Relaxed structures: F-43m GaAs(110) on Pnnm RuSb2(010)

5 cells of GaAs(110) on 6 of RuSb2(010), with [1-11] along [001]; the film is strained by +3.4% and −1.9% in the plane and −0.3% along its normal. The learned potential PET-MAD placed the film on the substrate, for up to three pairs of terminations. DFT then relaxed up to 6 Å on each side of the interface, with the rest of the substrate held and the rest of the film rigid, and the same atoms of each slab alone.

The interface (60 As, 60 Ga, 42 Ru and 84 Sb atoms), relaxed in r2SCAN+rVV10:
246
Lattice="-9.6037 0 0 -3.2012 -11.9198 0 0 0 60.48" pbc="T T F"
Sb -11.205 -7.82 7.282
Sb -8.004 -7.82 7.282
Sb -4.803 -7.82 7.282
Sb -8.004 -1.86 7.282
Sb -4.803 -1.86 7.282
Sb -1.602 -1.86 7.282
Ru -9.603 -6.045 8.421
Ru -6.401 -6.045 8.421
Ru -3.2 -6.045 8.421
Ru -9.603 -0.085 8.421
Ru -6.401 -0.085 8.421
Ru -3.2 -0.085 8.421
Sb -11.202 -10.043 9.197
Sb -8 -10.043 9.197
Sb -4.799 -10.043 9.197
Sb -8 -4.083 9.197
Sb -4.799 -4.083 9.197
Sb -1.598 -4.083 9.197
Sb -9.605 -7.058 10.725
Sb -6.404 -7.058 10.725
Sb -3.203 -7.058 10.725
Sb -9.605 -1.098 10.725
Sb -6.404 -1.098 10.725
Sb -3.203 -1.098 10.725
Ru -11.207 -8.95 11.639
Ru -8.006 -8.95 11.639
Ru -4.805 -8.95 11.639
Ru -8.006 -2.99 11.639
Ru -4.805 -2.99 11.639
Ru -1.604 -2.99 11.639
Sb -9.604 -10.835 12.591
Sb -6.403 -10.835 12.591
Sb -3.201 -10.835 12.591
Sb -9.604 -4.875 12.591
Sb -6.403 -4.875 12.591
Sb -3.201 -4.875 12.591
Sb -11.204 -7.855 14.043
Sb -8.003 -7.855 14.043
Sb -4.802 -7.855 14.043
Sb -8.003 -1.895 14.043
Sb -4.802 -1.895 14.043
Sb -1.601 -1.895 14.043
Ru -9.604 -5.96 14.991
Ru -6.402 -5.96 14.991
Ru -3.201 -5.96 14.991
Ru -6.403 0 14.991
Ru -3.201 0 14.991
Ru 0 0 14.991
Sb -11.204 -10.025 15.939
Sb -8.003 -10.025 15.939
Sb -4.802 -10.025 15.939
Sb -8.003 -4.065 15.939
Sb -4.802 -4.065 15.939
Sb -1.601 -4.065 15.939
Sb -9.604 -7.045 17.392
Sb -6.403 -7.045 17.392
Sb -3.201 -7.045 17.392
Sb -9.604 -1.085 17.392
Sb -6.403 -1.085 17.392
Sb -3.201 -1.085 17.392
Ru -11.204 -8.94 18.34
Ru -8.003 -8.94 18.34
Ru -4.802 -8.94 18.34
Ru -8.003 -2.98 18.34
Ru -4.802 -2.98 18.34
Ru -1.601 -2.98 18.34
Sb -9.604 -10.835 19.288
Sb -6.403 -10.835 19.288
Sb -3.201 -10.835 19.288
Sb -9.604 -4.875 19.288
Sb -6.403 -4.875 19.288
Sb -3.201 -4.875 19.288
Sb -11.204 -7.855 20.74
Sb -8.003 -7.855 20.74
Sb -4.802 -7.855 20.74
Sb -8.003 -1.895 20.74
Sb -4.802 -1.895 20.74
Sb -1.601 -1.895 20.74
Ru -9.604 -5.96 21.688
Ru -6.402 -5.96 21.688
Ru -3.201 -5.96 21.688
Ru -6.403 0 21.688
Ru -3.201 0 21.688
Ru 0 0 21.688
Sb -11.204 -10.025 22.636
Sb -8.003 -10.025 22.636
Sb -4.802 -10.025 22.636
Sb -8.003 -4.065 22.636
Sb -4.802 -4.065 22.636
Sb -1.601 -4.065 22.636
Sb -9.604 -7.045 24.088
Sb -6.403 -7.045 24.088
Sb -3.201 -7.045 24.088
Sb -9.604 -1.085 24.088
Sb -6.403 -1.085 24.088
Sb -3.201 -1.085 24.088
Ru -8.039 -8.906 25.021
Ru -4.776 -8.938 25.048
Ru -4.833 -3.003 25.02
Ru -1.617 -2.943 25.04
Ru -11.196 -8.924 25.059
Ru -7.985 -3.005 25.059
Sb -6.441 -10.79 25.9
Sb -9.589 -10.827 26.013
Sb -3.15 -10.844 25.972
Sb -6.406 -4.927 26.005
Sb -3.218 -4.864 25.971
Sb -9.628 -4.835 25.989
Sb -8.084 -7.784 27.405
Sb -7.922 -1.876 27.405
Sb -4.898 -1.94 27.396
Sb -1.678 -1.541 27.364
Sb -4.761 -7.937 27.518
Sb -11.223 -7.727 27.455
Ru -6.838 -11.796 28.15
Ru -9.321 -0.059 28.333
Ru -9.567 -11.872 28.441
Ru -6.386 -6.074 28.377
Ru -9.653 -5.769 28.378
Ru -3.159 -5.85 28.41
Sb -4.886 -10.438 29.019
Sb -1.694 -3.769 29.015
Sb -11.24 -9.97 29.22
Sb -4.912 -4.131 29.192
Sb -8.135 -9.838 29.326
Sb -7.954 -4.189 29.524
Ga -2.468 -6.065 30.838
Ga -8.732 -0.76 30.761
As -6.133 -0.706 30.921
As -5.849 -7.375 30.98
As -9.403 -5.84 31.194
Ga -8.139 -7.937 31.389
Ga -4.959 -2.801 31.402
Ga -4.934 -9.639 31.451
As -2.546 -3.378 31.529
As -12.172 -10.216 31.666
Ga -8.437 -11.425 32.954
As -5.963 -11.272 33.038
As -9.085 -1.834 33.05
Ga -5.182 -6.467 33.148
Ga -8.452 -4.238 33.08
As -2.74 -6.62 33.239
As -5.982 -4.147 33.176
Ga -1.862 -1.699 33.158
As -9.052 -9.052 33.314
Ga -11.442 -8.851 33.45
Ga -5.208 -10.153 35.111
As -5.893 -7.759 35.124
As -9.136 -5.406 35.134
Ga -1.962 -5.3 35.146
As -2.755 -2.947 35.115
Ga -8.323 -0.659 35.096
As -5.898 -0.607 35.084
As -2.763 -10.236 35.215
Ga -8.296 -7.74 35.204
Ga -5.197 -2.957 35.161
As -5.934 -11.351 37.125
Ga -8.363 -11.334 37.125
As -9.136 -8.967 37.125
Ga -11.565 -8.95 37.125
Ga -5.162 -6.566 37.125
As -2.733 -6.583 37.125
Ga -8.363 -4.182 37.125
As -5.934 -4.199 37.125
As -9.136 -1.815 37.125
Ga -1.961 -1.798 37.125
As -2.733 -10.159 39.116
Ga -5.162 -10.142 39.116
Ga -8.363 -7.758 39.116
As -5.934 -7.775 39.116
As -9.136 -5.391 39.116
Ga -1.961 -5.374 39.116
Ga -5.162 -2.99 39.116
As -2.733 -3.007 39.116
Ga -8.363 -0.606 39.116
As -5.934 -0.623 39.116
As -5.934 -11.351 41.107
Ga -8.363 -11.334 41.106
As -9.136 -8.967 41.107
Ga -11.565 -8.95 41.106
Ga -5.162 -6.566 41.106
As -2.733 -6.583 41.107
Ga -8.363 -4.182 41.106
As -5.934 -4.199 41.107
As -9.136 -1.815 41.107
Ga -1.961 -1.798 41.106
As -2.733 -10.159 43.097
Ga -5.162 -10.142 43.097
Ga -8.363 -7.758 43.097
As -5.934 -7.775 43.097
As -9.136 -5.391 43.097
Ga -1.961 -5.374 43.097
Ga -5.162 -2.99 43.097
As -2.733 -3.007 43.097
Ga -8.363 -0.606 43.097
As -5.934 -0.623 43.097
As -5.934 -11.351 45.088
Ga -8.363 -11.334 45.088
As -9.136 -8.967 45.088
Ga -11.565 -8.95 45.088
Ga -5.162 -6.566 45.088
As -2.733 -6.583 45.088
Ga -8.363 -4.182 45.088
As -5.934 -4.199 45.088
As -9.136 -1.815 45.088
Ga -1.961 -1.798 45.088
As -2.733 -10.159 47.079
Ga -5.162 -10.142 47.079
Ga -8.363 -7.758 47.079
As -5.934 -7.775 47.079
As -9.136 -5.391 47.079
Ga -1.961 -5.374 47.079
Ga -5.162 -2.99 47.079
As -2.733 -3.007 47.079
Ga -8.363 -0.606 47.079
As -5.934 -0.623 47.079
Ga -8.354 -11.321 49.052
As -5.918 -11.331 49.083
Ga -11.555 -8.937 49.052
As -9.12 -8.947 49.083
Ga -5.153 -6.553 49.052
As -2.717 -6.563 49.083
Ga -8.354 -4.169 49.052
As -5.918 -4.179 49.083
As -9.12 -1.795 49.083
Ga -1.952 -1.785 49.052
As -2.732 -10.171 51.043
As -5.933 -7.787 51.043
As -9.134 -5.403 51.043
As -2.732 -3.019 51.043
As -5.933 -0.635 51.043
Ga -5.16 -10.154 51.14
Ga -8.362 -7.77 51.14
Ga -1.959 -5.386 51.14
Ga -5.16 -3.002 51.14
Ga -8.362 -0.618 51.14
Ga -8.125 -11.002 52.599
Ga -11.327 -8.618 52.599
Ga -4.924 -6.234 52.599
Ga -8.125 -3.85 52.599
Ga -1.723 -1.466 52.599
As -5.818 -11.223 53.274
As -9.02 -8.839 53.274
As -2.617 -6.455 53.274
As -5.819 -4.071 53.274
As -9.02 -1.687 53.274

The strained slab of F-43m GaAs(110) alone (60 As and 60 Ga atoms), relaxed in r2SCAN+rVV10:
120
Lattice="-9.6037 0 0 -3.2012 -11.9198 0 0 0 35.84" pbc="T T F"
As -2.704 -2.948 6.75
As -12.308 -10.101 6.75
As -5.906 -7.717 6.75
As -9.107 -5.332 6.75
As -5.905 -0.565 6.75
Ga -5.01 -9.878 7.421
Ga -8.212 -7.494 7.421
Ga -1.809 -5.109 7.421
Ga -5.01 -2.726 7.421
Ga -8.211 -0.342 7.421
Ga -8.45 -11.416 8.882
Ga -11.651 -9.032 8.882
Ga -5.249 -6.648 8.882
Ga -8.45 -4.264 8.882
Ga -2.047 -1.88 8.882
As -6.021 -11.433 8.977
As -9.222 -9.049 8.977
As -2.819 -6.665 8.977
As -6.021 -4.281 8.977
As -9.222 -1.897 8.977
As -2.807 -10.211 10.938
As -6.008 -7.827 10.938
As -9.209 -5.443 10.938
As -2.807 -3.059 10.938
As -6.008 -0.675 10.938
Ga -5.242 -10.201 10.968
Ga -8.444 -7.817 10.968
Ga -2.041 -5.433 10.968
Ga -5.242 -3.049 10.968
Ga -8.444 -0.665 10.968
Ga -8.452 -11.404 12.942
As -6.023 -11.422 12.942
Ga -11.653 -9.02 12.942
As -9.224 -9.038 12.942
As -2.822 -6.654 12.942
Ga -5.25 -6.636 12.942
Ga -8.452 -4.253 12.942
As -6.023 -4.27 12.942
As -9.224 -1.886 12.942
Ga -2.049 -1.869 12.942
Ga -5.25 -10.212 14.933
As -2.822 -10.23 14.933
Ga -8.452 -7.828 14.933
As -6.023 -7.846 14.933
As -9.224 -5.462 14.933
Ga -2.049 -5.444 14.933
Ga -5.25 -3.061 14.933
As -2.822 -3.078 14.933
Ga -8.452 -0.677 14.933
As -6.023 -0.694 14.933
Ga -8.452 -11.404 16.924
As -6.023 -11.422 16.924
Ga -11.653 -9.02 16.924
As -9.224 -9.038 16.924
As -2.822 -6.654 16.924
Ga -5.25 -6.636 16.924
Ga -8.452 -4.253 16.924
As -6.023 -4.27 16.924
As -9.224 -1.886 16.924
Ga -2.049 -1.869 16.924
Ga -5.25 -10.212 18.914
As -2.822 -10.23 18.914
Ga -8.452 -7.828 18.914
As -6.023 -7.846 18.914
As -9.224 -5.462 18.914
Ga -2.049 -5.444 18.914
Ga -5.25 -3.061 18.914
As -2.822 -3.078 18.914
Ga -8.452 -0.677 18.914
As -6.023 -0.694 18.914
Ga -8.452 -11.404 20.905
As -6.023 -11.422 20.905
Ga -11.653 -9.02 20.905
As -9.224 -9.038 20.905
As -2.822 -6.654 20.905
Ga -5.25 -6.636 20.905
Ga -8.452 -4.253 20.905
As -6.023 -4.27 20.905
As -9.224 -1.886 20.905
Ga -2.049 -1.869 20.905
Ga -5.25 -10.212 22.896
As -2.822 -10.23 22.896
Ga -8.452 -7.828 22.896
As -6.023 -7.846 22.896
As -9.224 -5.462 22.896
Ga -2.049 -5.444 22.896
Ga -5.25 -3.061 22.896
As -2.822 -3.078 22.896
Ga -8.452 -0.677 22.896
As -6.023 -0.694 22.896
Ga -8.442 -11.392 24.869
As -6.007 -11.402 24.9
Ga -11.644 -9.008 24.869
As -9.208 -9.018 24.9
Ga -5.241 -6.624 24.869
As -2.806 -6.634 24.9
Ga -8.442 -4.24 24.869
As -6.007 -4.25 24.9
As -9.208 -1.866 24.9
Ga -2.04 -1.856 24.869
As -2.82 -10.242 26.86
As -6.021 -7.858 26.86
As -9.223 -5.474 26.86
As -2.82 -3.09 26.86
As -6.021 -0.706 26.86
Ga -5.249 -10.225 26.957
Ga -8.45 -7.841 26.957
Ga -2.048 -5.457 26.957
Ga -5.249 -3.073 26.957
Ga -8.45 -0.689 26.957
Ga -8.214 -11.072 28.416
Ga -11.415 -8.688 28.416
Ga -5.013 -6.305 28.416
Ga -8.214 -3.921 28.416
Ga -1.811 -1.537 28.416
As -5.907 -11.294 29.09
As -9.108 -8.91 29.09
As -2.706 -6.526 29.09
As -5.907 -4.142 29.09
As -9.108 -1.758 29.09
